Relaxed surfaces of WTi4Ge5Sb5 (P4/nmm)

Miller indices refer to the conventional cell with roughly a = 3.7 Å, c = 40.9 Å. A slab's termination, or an adsorbate's site, needn't be the most stable one. Unless it was free, the lattice is the bulk crystal's, which may come from another functional.

A (001) slab (10 Ge, 10 Sb, 8 Ti and 2 W atoms), relaxed in r2SCAN:
30
Lattice="3.6998 0 0 0 3.6998 0 0 0 53.757" pbc="T T F"
Sb 2.775 2.775 7.22
W 0.925 0.925 8.515
Ge 2.775 0.925 10.429
Ge 0.925 2.775 10.429
Ti 2.775 2.775 12.418
Sb 0.925 0.925 13.577
Sb 2.775 2.775 15.483
Ti 0.925 0.925 16.601
Ge 2.775 0.925 18.637
Ge 0.925 2.775 18.637
Ti 2.775 2.775 20.674
Sb 0.925 0.925 21.802
Sb 2.775 2.775 23.712
Ti 0.925 0.925 24.841
Ge 2.775 0.925 26.878
Ge 0.925 2.775 26.878
Ti 2.775 2.775 28.916
Sb 0.925 0.925 30.045
Sb 2.775 2.775 31.955
Ti 0.925 0.925 33.083
Ge 2.775 0.925 35.12
Ge 0.925 2.775 35.12
Ti 2.775 2.775 37.156
Sb 0.925 0.925 38.274
Sb 2.775 2.775 40.18
Ti 0.925 0.925 41.339
Ge 2.775 0.925 43.328
Ge 0.925 2.775 43.328
W 2.775 2.775 45.242
Sb 0.925 0.925 46.537
